Relaxed structures from a DFT study of the bcc Mo(110) / D023 Al3Zr(114) junction

They can include metastable forms and reference structures, such as a clean host or a free molecule. Learned potentials proposed many of the starting structures, and made any amorphous part.

The stack (Al60Mo80Zr20), relaxed in r2SCAN under constraints:
160
Lattice="10.5682 0 0 3.1609 10.8311 0 0 0 34" pbc="T T F"
Mo 3.83 0.677 6.5
Mo 9.115 0.677 6.5
Mo 0.923 2.031 6.5
Mo 6.207 2.031 6.5
Mo 3.3 3.385 6.5
Mo 8.584 3.385 6.5
Mo 5.676 4.739 6.5
Mo 10.96 4.739 6.5
Mo 2.769 6.093 6.5
Mo 8.053 6.093 6.5
Mo 5.145 7.446 6.5
Mo 10.43 7.446 6.5
Mo 7.522 8.8 6.5
Mo 12.806 8.8 6.5
Mo 4.615 10.154 6.5
Mo 9.899 10.154 6.5
Mo 0 0 8.712
Mo 5.284 0 8.712
Mo 2.377 1.354 8.712
Mo 7.661 1.354 8.712
Mo 4.753 2.708 8.712
Mo 10.037 2.708 8.712
Mo 1.846 4.062 8.712
Mo 7.13 4.062 8.712
Mo 4.223 5.416 8.712
Mo 9.507 5.416 8.712
Mo 6.599 6.769 8.712
Mo 11.883 6.769 8.712
Mo 3.692 8.123 8.712
Mo 8.976 8.123 8.712
Mo 6.068 9.477 8.712
Mo 11.352 9.477 8.712
Mo 3.827 0.673 10.934
Mo 9.114 0.676 10.936
Mo 0.922 2.027 10.932
Mo 6.209 2.029 10.93
Mo 3.301 3.385 10.923
Mo 8.586 3.383 10.933
Mo 5.68 4.735 10.933
Mo 10.957 4.739 10.938
Mo 2.768 6.093 10.926
Mo 8.052 6.095 10.93
Mo 10.43 7.445 10.932
Mo 5.147 7.452 10.928
Mo 7.525 8.8 10.936
Mo 12.806 8.804 10.94
Mo 4.614 10.154 10.929
Mo 9.898 10.156 10.929
Mo 5.281 0.01 13.143
Mo 2.372 1.347 13.135
Mo 4.761 2.696 13.122
Mo 1.843 4.058 13.129
Mo 7.14 4.056 13.137
Mo 4.227 5.433 13.121
Mo 9.507 5.413 13.142
Mo 6.586 6.767 13.13
Mo 11.886 6.78 13.139
Mo 3.688 8.116 13.139
Mo 8.983 8.124 13.139
Mo 6.066 9.482 13.144
Mo 11.344 9.473 13.144
Mo 10.562 0.007 13.15
Mo 7.665 1.349 13.154
Mo 10.035 2.705 13.15
Mo 3.335 3.389 15.212
Mo 9.115 0.668 15.314
Mo 5.676 4.745 15.328
Mo 11.017 4.706 15.323
Mo 2.757 6.094 15.33
Mo 8.016 6.106 15.303
Mo 10.465 7.426 15.342
Mo 7.554 8.782 15.307
Mo 4.557 10.163 15.298
Mo 9.87 10.154 15.343
Mo 3.816 0.675 15.391
Mo 0.949 2.022 15.395
Mo 6.18 2.056 15.355
Mo 8.597 3.372 15.377
Mo 5.134 7.458 15.35
Mo 12.789 8.809 15.4
Al 9.373 5.374 17.333
Al 6.008 9.433 17.294
Al 7.667 1.383 17.449
Al 2.091 3.881 17.437
Al 4.154 5.451 17.434
Al 4.629 2.773 17.459
Al 7.106 4.014 17.496
Al 9.092 7.964 17.52
Al 11.242 9.508 17.513
Al 2.28 1.148 17.621
Al 3.752 8.112 17.573
Al 13.624 10.738 17.587
Zr 10.162 2.738 17.781
Zr 11.835 6.586 17.81
Zr 6.572 6.773 17.822
Zr 8.36 10.81 17.786
Al 6.191 2.318 19.86
Al 3.467 1.642 20.037
Al 10.622 8.443 20.009
Zr 8.174 0.352 20.071
Al 0.491 1.064 20.13
Al 1.239 3.747 20.1
Zr 4.167 4.383 20.129
Al 6.95 5.068 20.101
Zr 9.662 5.81 20.133
Al 4.862 7.099 20.069
Al 7.806 7.898 20.09
Al 2.801 9.067 20.094
Zr 5.73 9.794 20.124
Al 8.998 3.048 20.214
Al 8.592 10.528 20.431
Al 2.039 6.413 20.451
Al 4.702 2.697 22.43
Zr 7.412 3.442 22.416
Al 9.577 1.391 22.53
Zr 1.948 2.048 22.547
Al 10.374 4.118 22.541
Al 2.643 4.765 22.538
Al 5.473 5.44 22.5
Al 8.298 6.12 22.548
Al 6.28 8.165 22.499
Zr 9.05 8.829 22.482
Al 11.963 9.505 22.514
Al 4.187 10.211 22.48
Al 3.872 0.009 22.559
Al 6.801 0.692 22.585
Al 11.128 6.8 22.614
Zr 3.543 7.467 22.598
Zr 5.167 1.145 24.838
Zr 6.747 6.561 24.838
Al 2.412 0.447 24.901
Al 8.091 1.799 24.9
Al 10.919 2.484 24.898
Al 3.202 3.155 24.901
Al 6.054 3.826 24.905
Al 8.882 4.511 24.903
Al 3.993 5.863 24.901
Al 9.672 7.215 24.9
Al 12.499 7.9 24.898
Al 4.783 8.571 24.901
Al 7.634 9.241 24.905
Al 10.462 9.926 24.903
Zr 11.806 5.164 24.964
Zr 13.387 10.58 24.964
Zr 4.48 4.26 27.212
Zr 6.061 9.675 27.212
Al 8.652 0.183 27.271
Al 0.936 0.854 27.275
Al 3.787 1.525 27.279
Al 6.615 2.209 27.276
Zr 9.539 2.863 27.338
Al 1.726 3.562 27.275
Al 7.405 4.914 27.274
Al 10.233 5.598 27.271
Al 2.516 6.269 27.275
Al 5.368 6.94 27.279
Al 8.195 7.625 27.276
Zr 11.12 8.279 27.338
Al 3.306 8.977 27.275
Al 8.985 10.329 27.274

The stack (Al60Mo80Zr20), relaxed in r2SCAN under constraints:
160
Lattice="10.5682 0 0 3.1609 10.8311 0 0 0 34" pbc="T T F"
Mo 3.83 0.677 6.5
Mo 9.115 0.677 6.5
Mo 0.923 2.031 6.5
Mo 6.207 2.031 6.5
Mo 3.3 3.385 6.5
Mo 8.584 3.385 6.5
Mo 5.676 4.739 6.5
Mo 10.96 4.739 6.5
Mo 2.769 6.093 6.5
Mo 8.053 6.093 6.5
Mo 5.145 7.446 6.5
Mo 10.43 7.446 6.5
Mo 7.522 8.8 6.5
Mo 12.806 8.8 6.5
Mo 4.615 10.154 6.5
Mo 9.899 10.154 6.5
Mo 0 0 8.712
Mo 5.284 0 8.712
Mo 2.377 1.354 8.712
Mo 7.661 1.354 8.712
Mo 4.753 2.708 8.712
Mo 10.037 2.708 8.712
Mo 1.846 4.062 8.712
Mo 7.13 4.062 8.712
Mo 4.223 5.416 8.712
Mo 9.507 5.416 8.712
Mo 6.599 6.769 8.712
Mo 11.883 6.769 8.712
Mo 3.692 8.123 8.712
Mo 8.976 8.123 8.712
Mo 6.068 9.477 8.712
Mo 11.352 9.477 8.712
Mo 3.829 0.677 10.926
Mo 9.115 0.683 10.932
Mo 0.922 2.035 10.932
Mo 6.21 2.033 10.938
Mo 3.301 3.388 10.929
Mo 8.58 3.381 10.936
Mo 5.678 4.741 10.935
Mo 10.956 4.733 10.935
Mo 2.768 6.09 10.931
Mo 8.052 6.087 10.938
Mo 5.149 7.441 10.93
Mo 10.43 7.446 10.925
Mo 7.519 8.799 10.937
Mo 12.808 8.796 10.931
Mo 4.611 10.158 10.929
Mo 9.898 10.154 10.931
Mo 5.293 0.008 13.132
Mo 10.553 0.009 13.126
Mo 2.375 1.362 13.125
Mo 4.749 2.711 13.134
Mo 1.84 4.066 13.144
Mo 9.504 5.415 13.137
Mo 11.879 6.752 13.126
Mo 3.714 8.119 13.126
Mo 8.971 8.118 13.143
Mo 6.067 9.468 13.129
Mo 11.359 9.489 13.121
Mo 7.653 1.338 13.16
Mo 10.03 2.707 13.156
Mo 7.116 4.058 13.154
Mo 4.225 5.41 13.151
Mo 6.601 6.773 13.155
Mo 3.842 0.668 15.241
Mo 12.841 8.794 15.249
Mo 0.937 2.012 15.322
Mo 8.521 3.39 15.292
Mo 5.679 4.742 15.305
Mo 2.748 6.106 15.337
Mo 10.45 7.451 15.261
Mo 7.57 8.782 15.34
Mo 4.601 10.167 15.299
Mo 9.096 0.681 15.415
Mo 6.183 2.03 15.421
Mo 3.286 3.384 15.357
Mo 10.949 4.723 15.396
Mo 8.081 6.082 15.395
Mo 5.165 7.428 15.391
Mo 9.867 10.151 15.366
Al 9.897 2.693 17.338
Al 11.481 9.413 17.335
Al 4.238 5.491 17.433
Al 5.916 9.42 17.38
Al 2.586 1.247 17.452
Al 4.725 2.815 17.526
Al 11.792 6.793 17.475
Al 3.597 8.098 17.474
Al 9.214 8.142 17.489
Al 8.219 10.769 17.5
Al 7.112 4.005 17.576
Al 9.473 5.306 17.63
Zr 0.109 0.065 17.83
Zr 1.76 3.994 17.776
Zr 6.782 6.788 17.789
Zr 7.569 1.197 17.907
Al 2.999 6.506 19.864
Al 4.256 1.819 20.033
Al 10.833 5.838 20.029
Al 1.465 1.248 20.059
Zr 4.972 4.54 20.05
Al 7.864 5.244 20.123
Al 8.613 7.886 20.126
Zr 11.572 8.589 20.085
Al 3.809 9.244 20.083
Zr 6.502 9.994 20.063
Al 9.247 0.452 20.197
Zr 9.962 3.163 20.171
Al 9.372 10.575 20.153
Al 7.054 2.596 20.329
Al 5.872 7.233 20.301
Al 2.227 3.901 20.417
Al 12.068 6.92 22.421
Zr 4.212 7.657 22.423
Al 4.804 0.189 22.505
Al 10.494 1.539 22.508
Zr 2.681 2.222 22.479
Al 5.581 2.895 22.549
Al 8.425 3.592 22.519
Al 6.377 5.59 22.542
Zr 9.321 6.269 22.538
Al 7.172 8.334 22.547
Al 9.997 8.992 22.473
Al 12.839 9.645 22.487
Al 5.119 10.336 22.511
Zr 7.733 0.842 22.59
Al 11.248 4.229 22.552
Al 3.594 4.911 22.567
Zr 1.966 5.365 24.822
Zr 3.547 10.78 24.822
Al 3.31 0.603 24.884
Al 6.138 1.288 24.881
Al 8.99 1.959 24.885
Al 1.273 2.63 24.889
Al 4.101 3.314 24.886
Zr 7.025 3.968 24.948
Al 9.78 4.667 24.885
Al 4.891 6.019 24.884
Al 7.718 6.703 24.881
Al 10.57 7.374 24.885
Al 2.853 8.045 24.889
Al 5.681 8.73 24.886
Zr 8.606 9.384 24.948
Al 11.36 10.082 24.885
Zr 10.268 3.064 27.196
Zr 11.848 8.479 27.196
Al 9.574 0.328 27.262
Al 1.834 1.013 27.26
Zr 4.758 1.667 27.322
Al 7.513 2.365 27.259
Al 2.624 3.717 27.257
Al 5.452 4.402 27.255
Al 8.303 5.073 27.259
Al 11.155 5.744 27.262
Al 3.414 6.429 27.26
Zr 6.339 7.083 27.322
Al 9.093 7.781 27.259
Al 4.204 9.133 27.257
Al 7.032 9.818 27.255
Al 9.884 10.489 27.259

The stack (Al60Mo80Zr20), relaxed in r2SCAN under constraints:
160
Lattice="10.5682 0 0 3.1609 10.8311 0 0 0 34" pbc="T T F"
Mo 3.83 0.677 6.5
Mo 9.115 0.677 6.5
Mo 0.923 2.031 6.5
Mo 6.207 2.031 6.5
Mo 3.3 3.385 6.5
Mo 8.584 3.385 6.5
Mo 5.676 4.739 6.5
Mo 10.96 4.739 6.5
Mo 2.769 6.093 6.5
Mo 8.053 6.093 6.5
Mo 5.145 7.446 6.5
Mo 10.43 7.446 6.5
Mo 7.522 8.8 6.5
Mo 12.806 8.8 6.5
Mo 4.615 10.154 6.5
Mo 9.899 10.154 6.5
Mo 0 0 8.712
Mo 5.284 0 8.712
Mo 2.377 1.354 8.712
Mo 7.661 1.354 8.712
Mo 4.753 2.708 8.712
Mo 10.037 2.708 8.712
Mo 1.846 4.062 8.712
Mo 7.13 4.062 8.712
Mo 4.223 5.416 8.712
Mo 9.507 5.416 8.712
Mo 6.599 6.769 8.712
Mo 11.883 6.769 8.712
Mo 3.692 8.123 8.712
Mo 8.976 8.123 8.712
Mo 6.068 9.477 8.712
Mo 11.352 9.477 8.712
Mo 3.832 0.672 10.93
Mo 9.114 0.675 10.926
Mo 0.926 2.031 10.929
Mo 6.208 2.026 10.931
Mo 3.299 3.386 10.934
Mo 8.584 3.382 10.936
Mo 5.677 4.738 10.93
Mo 10.956 4.74 10.928
Mo 2.769 6.091 10.929
Mo 8.055 6.096 10.934
Mo 10.43 7.445 10.935
Mo 5.151 7.45 10.936
Mo 7.525 8.801 10.936
Mo 12.805 8.802 10.927
Mo 4.617 10.152 10.929
Mo 9.894 10.152 10.94
Mo 0.002 0 13.122
Mo 2.382 1.343 13.132
Mo 7.657 1.348 13.139
Mo 4.755 2.698 13.138
Mo 10.039 2.697 13.13
Mo 1.846 4.068 13.127
Mo 7.127 4.07 13.134
Mo 4.228 5.437 13.136
Mo 9.497 5.413 13.14
Mo 6.601 6.762 13.149
Mo 11.889 6.771 13.133
Mo 3.69 8.117 13.125
Mo 11.339 9.488 13.137
Mo 8.978 8.122 13.159
Mo 6.082 9.477 13.158
Mo 8.443 10.823 13.161
Mo 9.103 0.69 15.335
Mo 0.935 2.026 15.318
Mo 6.217 2.024 15.276
Mo 3.328 3.369 15.268
Mo 10.907 4.747 15.289
Mo 5.636 4.75 15.329
Mo 8.044 6.094 15.345
Mo 10.46 7.431 15.343
Mo 7.517 8.793 15.341
Mo 12.784 8.821 15.273
Mo 4.617 10.149 15.285
Mo 3.843 0.662 15.414
Mo 8.566 3.376 15.373
Mo 2.762 6.1 15.368
Mo 5.148 7.466 15.396
Mo 9.897 10.142 15.419
Al 1.795 4.062 17.258
Al 4.795 2.695 17.415
Al 3.534 8.174 17.42
Al 13.716 10.821 17.428
Al 7.66 1.466 17.455
Al 10.169 2.639 17.511
Al 6.952 4.101 17.452
Al 9.116 8.116 17.457
Al 5.948 9.389 17.475
Al 11.466 9.521 17.507
Al 11.863 6.636 17.572
Al 6.742 6.808 17.563
Zr 2.36 1.352 17.756
Zr 9.383 5.315 17.798
Zr 4.139 5.454 17.793
Zr 8.361 10.817 17.891
Al 8.755 0.697 19.935
Al 7.451 5.454 20.008
Zr 3.276 9.521 20.023
Al 3.885 2.037 20.127
Zr 6.737 2.705 20.106
Al 9.507 3.455 20.081
Zr 1.673 4.135 20.064
Al 2.712 6.754 20.079
Al 5.414 7.44 20.062
Al 11.104 8.83 20.081
Al 6.22 10.223 20.099
Al 0.996 1.376 20.153
Al 10.369 6.196 20.18
Zr 8.306 8.139 20.192
Al 4.614 4.724 20.424
Al 9.297 10.793 20.418
Zr 10.007 1.837 22.4
Zr 11.618 7.231 22.421
Al 7.272 1.138 22.514
Al 2.374 2.489 22.514
Al 5.21 3.131 22.526
Al 8.05 3.822 22.477
Al 10.895 4.505 22.527
Al 8.85 6.544 22.505
Al 3.955 7.886 22.491
Al 6.74 8.576 22.483
Al 9.629 9.218 22.545
Al 12.463 9.925 22.482
Al 4.72 10.603 22.509
Zr 4.485 0.41 22.62
Al 3.137 5.172 22.592
Zr 6.114 5.83 22.583
Zr 9.312 4.935 24.822
Zr 10.892 10.35 24.822
Al 0.087 0.173 24.883
Al 2.915 0.858 24.881
Al 5.767 1.529 24.885
Al 8.618 2.2 24.888
Al 0.878 2.884 24.886
Zr 3.802 3.538 24.948
Al 6.557 4.236 24.885
Al 1.668 5.588 24.883
Al 4.496 6.273 24.881
Al 7.347 6.944 24.885
Al 10.199 7.615 24.888
Al 2.458 8.3 24.886
Zr 5.383 8.954 24.948
Al 8.137 9.652 24.885
Zr 7.045 2.633 27.195
Zr 8.625 8.049 27.195
Al 9.179 0.583 27.259
Zr 1.536 1.237 27.321
Al 4.29 1.935 27.258
Al 9.969 3.287 27.257
Al 2.229 3.972 27.254
Al 5.08 4.643 27.258
Al 7.932 5.314 27.262
Al 10.76 5.999 27.259
Zr 3.116 6.652 27.321
Al 5.871 7.351 27.258
Al 11.55 8.703 27.257
Al 3.809 9.388 27.254
Al 6.661 10.059 27.258
Al 9.512 10.729 27.262

The stack (Al60Mo80Zr20), relaxed in r2SCAN under constraints:
160
Lattice="10.5682 0 0 3.1609 10.8311 0 0 0 34" pbc="T T F"
Mo 3.83 0.677 6.5
Mo 9.115 0.677 6.5
Mo 0.923 2.031 6.5
Mo 6.207 2.031 6.5
Mo 3.3 3.385 6.5
Mo 8.584 3.385 6.5
Mo 5.676 4.739 6.5
Mo 10.96 4.739 6.5
Mo 2.769 6.093 6.5
Mo 8.053 6.093 6.5
Mo 5.145 7.446 6.5
Mo 10.43 7.446 6.5
Mo 7.522 8.8 6.5
Mo 12.806 8.8 6.5
Mo 4.615 10.154 6.5
Mo 9.899 10.154 6.5
Mo 0 0 8.712
Mo 5.284 0 8.712
Mo 2.377 1.354 8.712
Mo 7.661 1.354 8.712
Mo 4.753 2.708 8.712
Mo 10.037 2.708 8.712
Mo 1.846 4.062 8.712
Mo 7.13 4.062 8.712
Mo 4.223 5.416 8.712
Mo 9.507 5.416 8.712
Mo 6.599 6.769 8.712
Mo 11.883 6.769 8.712
Mo 3.692 8.123 8.712
Mo 8.976 8.123 8.712
Mo 6.068 9.477 8.712
Mo 11.352 9.477 8.712
Mo 3.83 0.672 10.934
Mo 9.114 0.678 10.94
Mo 0.922 2.029 10.938
Mo 6.204 2.025 10.927
Mo 3.298 3.388 10.926
Mo 8.589 3.378 10.929
Mo 5.677 4.741 10.918
Mo 10.963 4.736 10.939
Mo 2.768 6.095 10.934
Mo 8.058 6.094 10.92
Mo 10.433 7.446 10.93
Mo 5.14 7.454 10.931
Mo 7.526 8.807 10.925
Mo 12.805 8.802 10.929
Mo 4.612 10.16 10.931
Mo 9.901 10.155 10.926
Mo 5.276 0.01 13.133
Mo 7.674 1.342 13.145
Mo 2.351 1.376 13.139
Mo 4.743 2.719 13.107
Mo 7.138 4.035 13.101
Mo 1.823 4.074 13.148
Mo 4.227 5.408 13.142
Mo 9.52 5.402 13.13
Mo 6.594 6.781 13.103
Mo 11.881 6.78 13.144
Mo 3.713 8.131 13.145
Mo 8.977 8.149 13.123
Mo 11.364 9.465 13.135
Mo 3.166 10.826 13.148
Mo 10.031 2.699 13.188
Mo 6.082 9.48 13.18
Mo 8.032 6.09 15.09
Mo 3.921 0.756 15.342
Mo 6.196 2.062 15.266
Mo 3.237 3.387 15.308
Mo 5.738 4.693 15.282
Mo 2.767 6.065 15.346
Mo 12.891 8.776 15.3
Mo 9.973 10.09 15.32
Mo 4.785 10.171 15.319
Mo 9.122 0.578 15.402
Mo 0.867 2.04 15.351
Mo 8.608 3.377 15.448
Mo 10.912 4.82 15.409
Mo 5.139 7.4 15.411
Mo 10.397 7.475 15.365
Mo 7.518 8.797 15.377
Al 4.511 2.675 17.483
Al 7.103 3.373 17.6
Al 5.036 5.512 17.644
Al 3.09 7.418 17.62
Al 9.01 8.622 17.637
Al 11.592 9.416 17.56
Zr 6.345 0.609 17.746
Al 1.896 1.826 17.701
Zr 7.891 6.048 17.716
Al 6.768 10.591 17.712
Al 10.026 3.956 17.825
Zr 2.328 4.576 17.845
Al 10.905 6.588 17.793
Al 5.949 8.108 17.758
Zr 3.814 10.133 17.825
Al 9.259 1.459 17.872
Zr 5.624 3.755 20.022
Al 2.105 0.317 20.107
Al 4.946 1.004 20.138
Al 7.747 1.726 20.149
Al 2.914 3.03 20.11
Al 8.538 4.405 20.129
Al 11.37 5.088 20.141
Al 3.662 5.755 20.091
Al 6.499 6.438 20.104
Al 9.346 7.097 20.131
Al 4.45 8.477 20.099
Zr 7.239 9.147 20.07
Al 10.141 9.814 20.121
Al 12.931 10.528 20.126
Zr 10.724 2.355 20.189
Zr 12.269 7.772 20.167
Zr 3.351 1.447 22.408
Zr 4.924 6.868 22.398
Al 0.608 0.749 22.5
Al 6.287 2.109 22.513
Al 9.098 2.792 22.489
Al 1.401 3.456 22.502
Al 4.261 4.125 22.515
Al 7.071 4.813 22.501
Al 2.185 6.171 22.502
Al 7.865 7.516 22.505
Al 10.672 8.212 22.478
Al 2.973 8.874 22.497
Al 5.838 9.539 22.531
Al 8.656 10.227 22.514
Zr 8.427 0.052 22.574
Zr 10.007 5.466 22.575
Zr 2.659 4.568 24.811
Zr 4.24 9.984 24.811
Al 6.831 0.491 24.87
Al 9.683 1.162 24.874
Al 1.966 1.833 24.878
Al 4.794 2.518 24.875
Zr 7.718 3.171 24.937
Al 10.473 3.87 24.874
Al 5.584 5.222 24.873
Al 8.412 5.907 24.87
Al 11.263 6.578 24.874
Al 3.547 7.249 24.878
Al 6.374 7.933 24.875
Zr 9.299 8.587 24.937
Al 12.054 9.285 24.874
Al 7.164 10.637 24.873
Al 2.527 0.216 27.249
Al 8.206 1.569 27.248
Zr 10.961 2.267 27.185
Al 3.317 2.921 27.247
Al 6.145 3.605 27.244
Al 8.996 4.276 27.248
Al 4.108 5.632 27.249
Al 9.787 6.984 27.248
Zr 12.541 7.682 27.185
Al 4.898 8.336 27.247
Al 7.725 9.021 27.244
Al 10.577 9.692 27.248
Zr 5.452 0.87 27.311
Al 11.848 4.947 27.252
Zr 7.032 6.286 27.311
Al 13.429 10.363 27.252

The stack (Al60Mo80Zr20), relaxed in r2SCAN under constraints:
160
Lattice="10.5682 0 0 3.1609 10.8311 0 0 0 34" pbc="T T F"
Mo 3.83 0.677 6.5
Mo 9.115 0.677 6.5
Mo 0.923 2.031 6.5
Mo 6.207 2.031 6.5
Mo 3.3 3.385 6.5
Mo 8.584 3.385 6.5
Mo 5.676 4.739 6.5
Mo 10.96 4.739 6.5
Mo 2.769 6.093 6.5
Mo 8.053 6.093 6.5
Mo 5.145 7.446 6.5
Mo 10.43 7.446 6.5
Mo 7.522 8.8 6.5
Mo 12.806 8.8 6.5
Mo 4.615 10.154 6.5
Mo 9.899 10.154 6.5
Mo 0 0 8.712
Mo 5.284 0 8.712
Mo 2.377 1.354 8.712
Mo 7.661 1.354 8.712
Mo 4.753 2.708 8.712
Mo 10.037 2.708 8.712
Mo 1.846 4.062 8.712
Mo 7.13 4.062 8.712
Mo 4.223 5.416 8.712
Mo 9.507 5.416 8.712
Mo 6.599 6.769 8.712
Mo 11.883 6.769 8.712
Mo 3.692 8.123 8.712
Mo 8.976 8.123 8.712
Mo 6.068 9.477 8.712
Mo 11.352 9.477 8.712
Mo 3.829 0.677 10.936
Mo 9.114 0.677 10.933
Mo 0.925 2.031 10.93
Mo 6.203 2.02 10.93
Mo 3.299 3.381 10.935
Mo 8.58 3.38 10.927
Mo 5.675 4.731 10.936
Mo 10.958 4.735 10.93
Mo 2.769 6.091 10.922
Mo 8.049 6.094 10.925
Mo 10.429 7.446 10.927
Mo 5.145 7.451 10.926
Mo 7.525 8.808 10.931
Mo 12.807 8.808 10.933
Mo 4.617 10.159 10.934
Mo 9.899 10.156 10.931
Mo 0.01 0.013 13.139
Mo 7.648 1.346 13.142
Mo 10.037 2.704 13.139
Mo 1.85 4.066 13.146
Mo 7.127 4.052 13.124
Mo 4.223 5.427 13.126
Mo 9.506 5.403 13.128
Mo 6.591 6.761 13.121
Mo 11.888 6.785 13.117
Mo 3.693 8.116 13.129
Mo 8.984 8.129 13.138
Mo 6.067 9.477 13.145
Mo 11.338 9.478 13.136
Mo 5.294 0 13.176
Mo 2.375 1.349 13.179
Mo 4.74 2.704 13.152
Mo 9.105 0.7 15.259
Mo 6.183 2.03 15.303
Mo 3.334 3.466 15.329
Mo 10.984 4.73 15.29
Mo 8.02 6.066 15.28
Mo 5.15 7.432 15.329
Mo 10.356 7.47 15.301
Mo 7.571 8.79 15.287
Mo 12.824 8.784 15.311
Mo 3.717 0.692 15.375
Mo 1.028 2.035 15.374
Mo 8.621 3.348 15.351
Mo 5.663 4.758 15.356
Mo 2.702 6.133 15.355
Mo 4.556 10.097 15.365
Mo 9.916 10.151 15.465
Al 9.548 5.694 17.305
Al 6.302 9.054 17.417
Al 7.553 1.258 17.452
Al 5.346 3.243 17.571
Al 3.812 5.381 17.561
Al 3.928 8.148 17.596
Al 8.989 8.347 17.584
Al 12.657 10.217 17.575
Zr 10.199 2.28 17.733
Al 2.743 2.449 17.716
Zr 11.768 7.416 17.721
Zr 4.866 0.4 17.829
Al 7.891 3.887 17.808
Zr 6.488 6.289 17.809
Al 1.631 0.181 17.873
Al 11.884 4.582 17.854
Al 6.019 1.785 20.041
Zr 11.067 10.573 20.002
Al 3.172 1.059 20.11
Al 8.81 2.43 20.133
Zr 4.001 3.775 20.146
Al 6.762 4.534 20.134
Zr 9.549 5.16 20.05
Al 4.731 6.522 20.072
Al 2.649 8.554 20.095
Al 0.239 0.426 20.153
Al 1.089 3.096 20.187
Al 1.887 5.877 20.211
Al 7.606 7.203 20.166
Al 10.406 7.846 20.162
Zr 5.577 9.198 20.18
Al 8.363 9.846 20.182
Zr 7.239 2.87 22.4
Al 6.559 0.135 22.5
Al 9.371 0.814 22.522
Al 4.505 2.167 22.478
Al 10.173 3.527 22.52
Al 2.428 4.213 22.485
Al 5.284 4.88 22.49
Al 8.138 5.547 22.517
Al 10.964 6.226 22.532
Al 6.081 7.582 22.501
Zr 8.828 8.283 22.454
Al 11.758 8.95 22.506
Al 3.997 9.63 22.484
Al 6.867 10.289 22.515
Zr 1.753 1.47 22.561
Zr 3.339 6.891 22.556
Zr 4.973 0.573 24.811
Zr 6.553 5.989 24.811
Al 7.897 1.227 24.873
Al 10.725 1.912 24.87
Al 3.009 2.583 24.874
Al 5.86 3.254 24.878
Al 8.688 3.939 24.875
Zr 11.612 4.592 24.937
Al 3.799 5.291 24.874
Al 9.478 6.643 24.873
Al 12.306 7.327 24.87
Al 4.589 7.998 24.874
Al 7.441 8.669 24.878
Al 10.268 9.354 24.875
Zr 13.193 10.008 24.937
Al 5.379 10.706 24.874
Al 0.742 0.282 27.248
Al 6.421 1.637 27.249
Al 1.532 2.989 27.248
Zr 4.287 3.688 27.185
Al 7.211 4.341 27.247
Al 10.039 5.026 27.244
Al 2.322 5.697 27.248
Al 8.002 7.053 27.249
Al 3.112 8.405 27.248
Zr 5.867 9.103 27.185
Al 8.792 9.757 27.247
Al 11.619 10.442 27.244
Al 3.593 0.953 27.252
Zr 9.346 2.291 27.311
Al 5.174 6.368 27.252
Zr 10.926 7.707 27.311

One of the parted halves (Mo80), relaxed in r2SCAN with the first 32 atoms held:
80
Lattice="10.5682 0 0 3.1609 10.8311 0 0 0 34" pbc="T T F"
Mo 3.83 0.677 6.5
Mo 9.115 0.677 6.5
Mo 0.923 2.031 6.5
Mo 6.207 2.031 6.5
Mo 3.3 3.385 6.5
Mo 8.584 3.385 6.5
Mo 5.676 4.739 6.5
Mo 10.96 4.739 6.5
Mo 2.769 6.093 6.5
Mo 8.053 6.093 6.5
Mo 5.145 7.446 6.5
Mo 10.43 7.446 6.5
Mo 7.522 8.8 6.5
Mo 12.806 8.8 6.5
Mo 4.615 10.154 6.5
Mo 9.899 10.154 6.5
Mo 0 0 8.712
Mo 5.284 0 8.712
Mo 2.377 1.354 8.712
Mo 7.661 1.354 8.712
Mo 4.753 2.708 8.712
Mo 10.037 2.708 8.712
Mo 1.846 4.062 8.712
Mo 7.13 4.062 8.712
Mo 4.223 5.416 8.712
Mo 9.507 5.416 8.712
Mo 6.599 6.769 8.712
Mo 11.883 6.769 8.712
Mo 3.692 8.123 8.712
Mo 8.976 8.123 8.712
Mo 6.068 9.477 8.712
Mo 11.352 9.477 8.712
Mo 3.83 0.677 10.928
Mo 9.114 0.677 10.928
Mo 0.922 2.031 10.928
Mo 6.207 2.031 10.928
Mo 3.299 3.385 10.928
Mo 8.583 3.385 10.928
Mo 5.676 4.739 10.928
Mo 10.96 4.739 10.928
Mo 2.769 6.093 10.928
Mo 8.053 6.093 10.928
Mo 5.145 7.446 10.928
Mo 10.429 7.446 10.928
Mo 7.522 8.8 10.928
Mo 12.806 8.8 10.928
Mo 4.614 10.154 10.928
Mo 9.898 10.154 10.928
Mo 0 0 13.156
Mo 5.283 0 13.156
Mo 2.376 1.354 13.156
Mo 7.66 1.354 13.156
Mo 4.752 2.708 13.156
Mo 10.037 2.707 13.156
Mo 1.846 4.061 13.156
Mo 7.129 4.062 13.156
Mo 4.222 5.416 13.156
Mo 9.507 5.415 13.156
Mo 6.599 6.77 13.156
Mo 11.884 6.77 13.156
Mo 3.692 8.123 13.156
Mo 8.975 8.124 13.156
Mo 6.068 9.477 13.156
Mo 11.353 9.477 13.156
Mo 3.83 0.677 15.256
Mo 9.113 0.677 15.256
Mo 0.922 2.031 15.256
Mo 6.207 2.03 15.256
Mo 3.299 3.384 15.257
Mo 8.584 3.384 15.257
Mo 5.677 4.738 15.256
Mo 10.959 4.739 15.256
Mo 2.767 6.092 15.256
Mo 8.053 6.091 15.256
Mo 5.145 7.447 15.256
Mo 10.429 7.447 15.256
Mo 7.523 8.799 15.257
Mo 12.805 8.8 15.257
Mo 4.614 10.154 15.257
Mo 9.898 10.154 15.256
